Relaxed surfaces of V3F14 (I4/m)

Miller indices refer to the conventional cell with roughly a = 7.4 Å, c = 9.4 Å. A slab's termination, or an adsorbate's site, needn't be the most stable one. Unless it was free, the lattice is the bulk crystal's, which may come from another functional.

A (001) slab (84 F and 18 V atoms), relaxed in r2SCAN+rVV10:
102
Lattice="10.1669 0 0 0 10.1669 0 0 0 27.2012" pbc="T T F"
F 0 0 7.313
F 5.083 5.083 7.313
F 7.3 1.367 7.747
F 3.717 2.218 7.747
F 1.367 2.866 7.747
F 7.951 3.716 7.747
F 2.216 6.451 7.747
F 8.8 7.301 7.747
F 6.45 7.949 7.747
F 2.867 8.8 7.747
V 0 0 9.033
F 1.744 0.811 9.047
F 9.356 1.744 9.047
V 2.542 2.542 8.983
V 7.625 2.542 8.983
F 5.894 3.34 9.047
F 3.34 4.273 9.047
V 5.083 5.083 9.033
F 6.827 5.894 9.047
F 4.273 6.827 9.047
V 2.542 7.625 8.983
V 7.625 7.625 8.983
F 0.811 8.423 9.047
F 8.423 9.356 9.047
F 6.962 1.477 10.179
F 3.606 1.878 10.179
F 1.477 3.206 10.179
F 8.289 3.607 10.179
F 1.878 6.56 10.179
F 8.69 6.961 10.179
F 6.56 8.289 10.179
F 3.205 8.69 10.179
F 0 0 10.754
F 5.083 5.083 10.754
F 5.083 0 11.883
F 0 5.083 11.883
F 2.012 1.426 12.377
F 8.741 2.012 12.377
F 6.51 3.072 12.377
F 3.072 3.657 12.377
F 7.095 6.51 12.377
F 3.657 7.095 12.377
F 1.426 8.155 12.377
F 8.155 8.741 12.377
V 5.083 0 13.601
F 6.821 0.826 13.601
F 4.257 1.738 13.601
V 2.542 2.542 13.601
V 7.625 2.542 13.601
F 0.826 3.346 13.601
F 8.429 4.257 13.601
V 0 5.083 13.601
F 1.738 5.91 13.601
F 9.341 6.821 13.601
V 2.542 7.625 13.601
V 7.625 7.625 13.601
F 5.91 8.429 13.601
F 3.346 9.341 13.601
F 2.012 1.426 14.824
F 8.741 2.012 14.824
F 6.51 3.072 14.824
F 3.072 3.657 14.824
F 7.095 6.51 14.824
F 3.657 7.095 14.824
F 1.426 8.155 14.824
F 8.155 8.741 14.824
F 5.083 0 15.318
F 0 5.083 15.318
F 0 0 16.448
F 5.083 5.083 16.448
F 6.962 1.477 17.022
F 3.606 1.878 17.023
F 1.477 3.206 17.023
F 8.289 3.607 17.022
F 1.878 6.56 17.022
F 8.69 6.961 17.023
F 6.56 8.289 17.023
F 3.205 8.69 17.022
V 0 0 18.168
F 1.744 0.811 18.155
F 9.356 1.744 18.155
V 2.542 2.542 18.219
V 7.625 2.542 18.219
F 5.894 3.34 18.155
F 3.34 4.273 18.155
V 5.083 5.083 18.168
F 6.827 5.894 18.155
F 4.273 6.827 18.155
V 2.542 7.625 18.219
V 7.625 7.625 18.219
F 0.811 8.423 18.155
F 8.423 9.356 18.155
F 7.3 1.367 19.454
F 3.717 2.218 19.454
F 1.367 2.866 19.454
F 7.951 3.716 19.454
F 2.216 6.451 19.454
F 8.8 7.301 19.454
F 6.45 7.949 19.454
F 2.867 8.8 19.454
F 0 0 19.888
F 5.083 5.083 19.888

A (103) slab (112 F and 24 V atoms), relaxed in r2SCAN+rVV10 with the first 58 atoms held:
136
Lattice="12.2632 0 0 4.2145 13.7467 0 0 0 28.4289" pbc="T T F"
F 11.847 0.572 12.135
F 9.893 5.166 12.092
F 13.954 7.445 12.135
F 12 12.04 12.092
F 7.644 6.39 12.35
F 9.751 13.263 12.35
F 10.194 2.497 12.548
F 12.301 9.371 12.548
F 7.711 3.941 12.683
F 9.818 10.815 12.683
V 10.243 0.619 12.804
V 11.297 4.056 12.804
V 12.35 7.493 12.804
V 13.404 10.929 12.804
F 2.619 4.171 12.924
F 4.727 11.044 12.924
F 12.4 5.615 13.059
F 14.507 12.488 13.059
F 2.686 1.722 13.257
F 4.794 8.595 13.257
F 8.639 0.667 13.472
F 12.701 2.946 13.515
F 10.746 7.54 13.472
F 14.808 9.819 13.515
F 6 1.92 14.045
F 5.722 5.321 14.046
F 8.107 8.793 14.045
F 7.829 12.194 14.046
V 2.194 3.087 14.214
V 4.302 9.96 14.214
F 10.93 0.853 14.383
F 10.652 4.254 14.384
F 13.037 7.727 14.383
F 12.759 11.127 14.384
F 3.951 3.228 14.914
F 6.058 10.101 14.914
F 8.013 5.507 14.957
F 10.12 12.381 14.957
F 1.702 4.452 15.172
F 3.81 11.325 15.172
F 4.252 0.559 15.37
F 6.359 7.433 15.37
F 1.769 2.003 15.505
F 3.877 8.876 15.505
V 5.355 2.118 15.625
V 6.409 5.555 15.625
V 7.462 8.991 15.625
V 8.516 12.428 15.625
F 8.941 2.233 15.745
F 11.048 9.106 15.745
F 6.458 3.676 15.88
F 8.565 10.55 15.88
F 11.115 6.657 16.079
F 13.223 13.53 16.079
F 6.759 1.008 16.337
F 4.805 5.602 16.294
F 8.867 7.881 16.337
F 6.912 12.475 16.294
F 14.087 7.598 7.118
F 1.99 5.262 7.702
F 11.957 6.495 8.243
F 5.78 5.447 8.342
F 3.35 2.274 8.365
V 13.616 6.673 8.507
F 5.285 9.819 8.46
F 6.487 13.375 8.812
F 3.639 6.935 8.898
F 7.572 9.438 9.258
F 5.551 2.23 9.429
F 13.664 8.144 9.435
F 3.862 4.346 9.658
V 4.907 6 9.719
F 6.07 7.564 9.779
V 3.939 2.532 9.974
F 13.807 5.785 10.006
V 5.993 9.417 9.985
F 8.608 6.106 10.112
F 10.682 12.96 10.098
F 5.909 11.371 10.206
F 4.014 0.581 10.354
F 8.676 3.666 10.443
F 10.619 10.539 10.399
V 6.983 12.919 10.371
F 2.325 2.311 10.591
F 6.405 4.879 10.665
F 4.421 9.166 10.671
F 8.428 11.801 10.692
F 9.577 0.36 11.222
F 11.966 3.812 11.235
F 11.668 7.28 11.22
F 14.037 10.769 11.213
V 8.071 5.02 11.359
F 4.456 6.244 11.356
V 10.282 11.902 11.41
F 4.547 2.886 11.562
F 6.72 9.529 11.557
F 6.249 13.358 11.816
F 4.462 13.436 16.612
F 12.039 3.518 16.872
F 14.212 10.161 16.867
V 8.477 1.145 17.019
F 14.303 6.803 17.073
V 10.688 8.028 17.069
F 4.722 2.278 17.215
F 7.091 5.767 17.208
F 6.793 9.235 17.194
F 9.183 12.687 17.207
F 10.331 1.246 17.737
F 2.075 3.881 17.758
F 12.354 8.168 17.764
F 4.171 10.736 17.837
F 8.141 2.508 18.03
F 10.083 9.381 17.986
V 11.776 0.129 18.058
F 14.745 12.467 18.074
F 0.587 1.676 18.223
F 8.077 0.087 18.331
F 10.151 6.941 18.317
V 12.766 3.63 18.443
F 4.952 7.262 18.423
V 14.82 10.515 18.455
F 12.69 5.483 18.65
V 13.852 7.047 18.71
F 14.897 8.701 18.771
F 5.095 4.903 18.993
F 13.208 10.817 19
F 11.188 3.609 19.171
F 2.857 6.112 19.531
F 4.223 13.418 19.617
V 5.143 6.374 19.921
F 1.211 3.228 19.968
F 12.979 7.6 20.087
F 15.409 10.773 20.064
F 6.802 6.553 20.186
F 4.506 7.785 20.727
F 4.672 5.449 21.31

A (111) slab (140 F and 30 V atoms), relaxed in r2SCAN+rVV10 with the first 58 atoms held:
170
Lattice="10.1669 0 0 0 21.0291 0 0 0 25.5523" pbc="T T F"
F 2.021 6.787 10.942
F 7.105 17.301 10.942
F 3.062 1.385 11.204
F 8.145 11.9 11.204
F 8.425 2.744 11.271
F 4.261 8.012 11.251
F 3.342 13.258 11.271
F 9.344 18.526 11.251
F 0 4.646 11.382
F 5.083 15.16 11.382
F 8.747 9.217 11.598
F 3.663 19.731 11.598
F 6.504 1.094 11.73
F 1.42 11.609 11.73
F 5.083 5.665 11.945
F 0 16.18 11.945
F 0.823 2.299 12.076
F 6.825 7.568 12.056
F 2.021 8.926 12.124
F 5.906 12.814 12.076
F 1.742 18.082 12.056
F 7.105 19.441 12.124
F 3.062 3.525 12.385
F 8.145 14.039 12.385
F 8.747 0.591 12.641
F 3.663 11.106 12.641
V 2.542 1.913 12.776
V 7.625 1.913 12.776
V 5.083 7.17 12.776
V 2.542 12.427 12.776
V 7.625 12.427 12.776
V 0 17.684 12.776
F 6.504 3.234 12.912
F 1.42 13.748 12.912
F 2.021 0.301 13.167
F 7.105 10.815 13.167
F 8.145 5.413 13.429
F 3.062 15.928 13.429
F 4.261 1.526 13.476
F 3.342 6.772 13.496
F 9.344 12.04 13.476
F 8.425 17.287 13.496
F 5.083 8.674 13.607
F 0 19.189 13.607
F 8.747 2.731 13.822
F 3.663 13.245 13.822
F 1.42 5.123 13.955
F 6.504 15.637 13.955
F 0 9.694 14.17
F 5.083 20.208 14.17
F 6.825 1.081 14.281
F 2.021 2.44 14.349
F 5.906 6.328 14.301
F 1.742 11.596 14.281
F 7.105 12.955 14.349
F 0.823 16.842 14.301
F 8.145 7.553 14.61
F 3.062 18.067 14.61
F 3.112 5.493 6.736
F 8.196 16.006 6.736
F 9.864 8.948 6.965
F 4.782 19.457 6.968
F 1.218 3.712 7.236
F 6.303 14.225 7.235
F 7.457 3.18 7.634
F 2.373 13.696 7.632
F 8.425 5.933 7.749
F 3.343 16.448 7.748
F 6.041 5.187 7.796
F 1.724 10.251 7.804
F 0.958 15.703 7.796
F 6.808 20.763 7.803
F 3.492 3.19 7.907
F 8.576 13.704 7.909
V 2.486 4.608 8.043
V 7.57 15.122 8.043
V 7.532 4.669 8.438
V 0.15 9.8 8.371
V 2.449 15.184 8.437
V 5.234 20.314 8.371
F 1.254 5.75 8.55
F 6.337 16.264 8.549
F 4.711 0.843 8.784
F 9.794 11.357 8.79
F 3.029 7.883 8.971
F 8.109 18.398 8.97
F 9.209 4.025 9.106
F 8.502 9.145 9.08
F 4.125 14.539 9.106
F 3.417 19.662 9.081
F 3.528 5.169 9.318
F 8.611 15.685 9.318
F 6.597 7.469 9.471
F 1.512 17.986 9.47
F 10.035 1.641 9.72
F 4.953 12.154 9.722
F 1.676 3.489 9.762
F 0.802 8.814 9.806
F 6.76 14.004 9.762
F 5.885 19.332 9.808
F 7.02 4.737 10.046
F 1.937 15.254 10.045
F 3.053 10.008 10.185
F 8.139 20.522 10.185
V 0.065 3.163 10.51
F 8.741 6.994 10.514
V 7.676 8.384 10.524
V 5.148 13.678 10.51
F 3.657 17.509 10.512
V 2.592 18.9 10.524
V 2.579 8.386 10.571
F 6.473 9.628 10.647
V 7.662 18.9 10.572
F 1.389 20.144 10.649
F 3.71 4.687 14.873
F 8.793 15.202 14.874
V 5.024 0.664 15.036
V 2.503 5.919 15.037
V 7.59 5.964 14.99
V 10.107 11.178 15.035
V 7.586 16.434 15.038
V 2.506 16.478 14.99
F 1.446 7.319 15.081
F 6.529 17.834 15.081
F 3.111 9.554 15.413
F 8.199 20.071 15.418
F 7.322 4.318 15.466
F 2.238 14.832 15.466
F 3.394 0.308 15.732
F 8.476 10.821 15.73
F 5.201 2.177 15.846
F 9.372 5.718 15.845
F 0.117 12.692 15.846
F 4.289 16.232 15.845
F 3.587 6.816 16.098
F 8.67 17.332 16.098
F 0.91 0.536 16.364
F 0.963 10.304 16.44
F 5.989 11.061 16.351
F 6.047 20.819 16.439
F 1.668 5.119 16.453
F 6.974 6.509 16.513
F 6.751 15.635 16.453
F 1.89 17.023 16.513
F 0.052 3.139 17.021
V 2.686 9.684 17.04
F 5.135 13.659 17.041
V 7.768 20.198 17.044
F 2.546 2.098 17.331
V 9.994 4.79 17.33
F 7.262 9.203 17.28
F 7.629 12.621 17.314
V 4.911 15.313 17.335
F 2.191 19.707 17.281
V 2.197 0.4 17.539
V 7.272 10.927 17.531
F 4.193 9.163 17.632
F 9.273 19.675 17.64
F 7.891 0.686 17.783
F 1.812 8.455 17.817
F 2.811 11.203 17.776
F 6.892 18.967 17.816
F 8.424 4.658 18.048
F 3.339 15.186 18.053
F 3.774 0.225 18.283
F 8.844 10.75 18.283
F 0.513 5.677 18.615
F 5.596 16.21 18.614
F 1.245 0.486 18.948
F 6.314 11.025 18.935

A (110) slab (56 F and 12 V atoms), relaxed in r2SCAN+rVV10 with the first 37 atoms held:
68
Lattice="6.8571 0 0 0.68 6.8233 0 0 0 34.2962" pbc="T T F"
F 1.291 1.169 11.766
F 6.087 3.862 12.363
F 4.447 5.674 12.363
F 6.927 6.271 12.685
F 3.536 1.552 12.965
F 1.895 3.364 12.965
V 1.884 1.706 13.485
V 5.653 5.117 13.485
F 1.873 0.047 14.005
F 0.233 1.859 14.005
F 4.378 3.964 14.285
F 6.859 4.561 14.606
F 5.218 6.373 14.606
F 2.477 2.243 15.204
F 4.922 2.138 16.027
V 3.769 3.412 16.027
F 2.615 4.686 16.027
F 5.06 4.581 16.849
F 2.319 0.451 17.447
F 0.678 2.263 17.447
F 3.159 2.86 17.768
F 7.304 4.964 18.048
F 5.664 6.776 18.048
V 1.884 1.706 18.568
V 5.653 5.117 18.568
F 5.642 3.459 19.089
F 4.001 5.271 19.089
F 0.61 0.552 19.368
F 3.09 1.149 19.69
F 1.45 2.961 19.69
F 6.246 5.654 20.287
V 0 0 21.11
F 5.704 1.274 21.11
F 1.833 5.549 21.11
F 1.291 1.169 21.933
F 6.087 3.862 22.53
F 4.447 5.674 22.53
F 0.657 2.1 7.132
F 4.1 4.35 7.385
F 6.196 5.752 7.662
F 1.592 4.319 8.095
V 1.108 2.785 8.647
F 6.126 3.461 8.619
F 2.682 2.147 8.718
V 4.973 5.048 8.666
F 4.007 6.438 8.817
F 0.395 0.994 9.283
F 4.249 4.193 9.969
F 6.158 5.781 10.099
F 0.969 3.191 10.307
F 1.775 5.721 10.719
V 6.752 0.127 10.909
F 5.578 1.364 11.14
F 3.474 1.624 22.94
F 7.016 6.17 22.86
F 1.81 3.431 23.229
V 5.662 5.145 23.63
V 1.907 1.747 23.673
F 0.213 1.757 24.082
F 2.007 0.103 24.266
F 4.118 4.208 24.471
F 5.441 6.54 24.639
F 6.507 4.336 24.914
F 2.547 2.304 25.308
V 3.502 3.889 26.19
F 1.942 4.46 26.559
F 4.361 5.245 26.849
F 4.326 2.696 27.079

A (001) slab (140 F and 30 V atoms), relaxed in r2SCAN+rVV10 with the first 54 atoms held:
170
Lattice="10.1669 0 0 0 10.1669 0 0 0 36.4053" pbc="T T F"
F 2.021 1.42 14.823
F 8.747 2.021 14.823
F 6.504 3.062 14.823
F 3.062 3.663 14.823
F 7.105 6.504 14.823
F 3.663 7.105 14.823
F 1.42 8.145 14.823
F 8.145 8.747 14.823
F 5.083 0 15.319
F 0 5.083 15.319
F 0 0 16.484
F 5.083 5.083 16.484
F 7.105 1.42 16.981
F 3.663 2.021 16.981
F 1.42 3.062 16.981
F 8.145 3.663 16.981
F 2.021 6.504 16.981
F 8.747 7.105 16.981
F 6.504 8.145 16.981
F 3.062 8.747 16.981
V 0 0 18.203
F 1.742 0.823 18.203
F 9.344 1.742 18.203
V 2.542 2.542 18.203
V 7.625 2.542 18.203
F 5.906 3.342 18.203
F 3.342 4.261 18.203
V 5.083 5.083 18.203
F 6.825 5.906 18.203
F 4.261 6.825 18.203
V 2.542 7.625 18.203
V 7.625 7.625 18.203
F 0.823 8.425 18.203
F 8.425 9.344 18.203
F 7.105 1.42 19.425
F 3.663 2.021 19.425
F 1.42 3.062 19.425
F 8.145 3.663 19.425
F 2.021 6.504 19.425
F 8.747 7.105 19.425
F 6.504 8.145 19.425
F 3.062 8.747 19.425
F 0 0 19.921
F 5.083 5.083 19.921
F 5.083 0 21.086
F 0 5.083 21.086
F 2.021 1.42 21.583
F 8.747 2.021 21.583
F 6.504 3.062 21.583
F 3.062 3.663 21.583
F 7.105 6.504 21.583
F 3.663 7.105 21.583
F 1.42 8.145 21.583
F 8.145 8.747 21.583
F 0 0 7.313
F 5.083 5.083 7.313
F 7.3 1.367 7.747
F 3.717 2.218 7.747
F 1.367 2.866 7.747
F 7.951 3.716 7.747
F 2.216 6.451 7.747
F 8.8 7.301 7.747
F 6.45 7.949 7.747
F 2.867 8.8 7.747
V 0 0 9.033
F 1.744 0.811 9.047
F 9.356 1.744 9.047
V 2.542 2.542 8.983
V 7.625 2.542 8.983
F 5.894 3.34 9.047
F 3.34 4.273 9.047
V 5.083 5.083 9.033
F 6.827 5.894 9.047
F 4.273 6.827 9.047
V 2.542 7.625 8.983
V 7.625 7.625 8.983
F 0.811 8.423 9.047
F 8.423 9.356 9.047
F 6.962 1.477 10.179
F 3.606 1.878 10.179
F 1.477 3.206 10.179
F 8.289 3.607 10.179
F 1.878 6.56 10.179
F 8.69 6.961 10.179
F 6.56 8.289 10.179
F 3.205 8.69 10.179
F 0 0 10.754
F 5.083 5.083 10.754
F 5.083 0 11.883
F 0 5.083 11.883
F 2.012 1.426 12.377
F 8.741 2.012 12.377
F 6.51 3.072 12.377
F 3.072 3.657 12.377
F 7.095 6.51 12.377
F 3.657 7.095 12.377
F 1.426 8.155 12.377
F 8.155 8.741 12.377
V 5.083 0 13.601
F 6.821 0.826 13.601
F 4.257 1.738 13.601
V 2.542 2.542 13.601
V 7.625 2.542 13.601
F 0.826 3.346 13.601
F 8.429 4.257 13.601
V 0 5.083 13.601
F 1.738 5.91 13.601
F 9.341 6.821 13.601
V 2.542 7.625 13.601
V 7.625 7.625 13.601
F 5.91 8.429 13.601
F 3.346 9.341 13.601
V 5.083 0 22.805
F 6.821 0.826 22.805
F 4.257 1.738 22.805
V 2.542 2.542 22.805
V 7.625 2.542 22.805
F 0.826 3.346 22.805
F 8.429 4.257 22.805
V 0 5.083 22.805
F 1.738 5.91 22.805
F 9.341 6.821 22.805
V 2.542 7.625 22.805
V 7.625 7.625 22.805
F 5.91 8.429 22.805
F 3.346 9.341 22.805
F 2.012 1.426 24.028
F 8.741 2.012 24.028
F 6.51 3.072 24.028
F 3.072 3.657 24.028
F 7.095 6.51 24.028
F 3.657 7.095 24.028
F 1.426 8.155 24.028
F 8.155 8.741 24.028
F 5.083 0 24.522
F 0 5.083 24.522
F 0 0 25.652
F 5.083 5.083 25.652
F 6.962 1.477 26.226
F 3.606 1.878 26.227
F 1.477 3.206 26.227
F 8.289 3.607 26.226
F 1.878 6.56 26.226
F 8.69 6.961 26.227
F 6.56 8.289 26.227
F 3.205 8.69 26.226
V 0 0 27.372
F 1.744 0.811 27.359
F 9.356 1.744 27.359
V 2.542 2.542 27.423
V 7.625 2.542 27.423
F 5.894 3.34 27.359
F 3.34 4.273 27.359
V 5.083 5.083 27.372
F 6.827 5.894 27.359
F 4.273 6.827 27.359
V 2.542 7.625 27.423
V 7.625 7.625 27.423
F 0.811 8.423 27.359
F 8.423 9.356 27.359
F 7.3 1.367 28.658
F 3.717 2.218 28.658
F 1.367 2.866 28.658
F 7.951 3.716 28.658
F 2.216 6.451 28.658
F 8.8 7.301 28.658
F 6.45 7.949 28.658
F 2.867 8.8 28.658
F 0 0 29.093
F 5.083 5.083 29.093
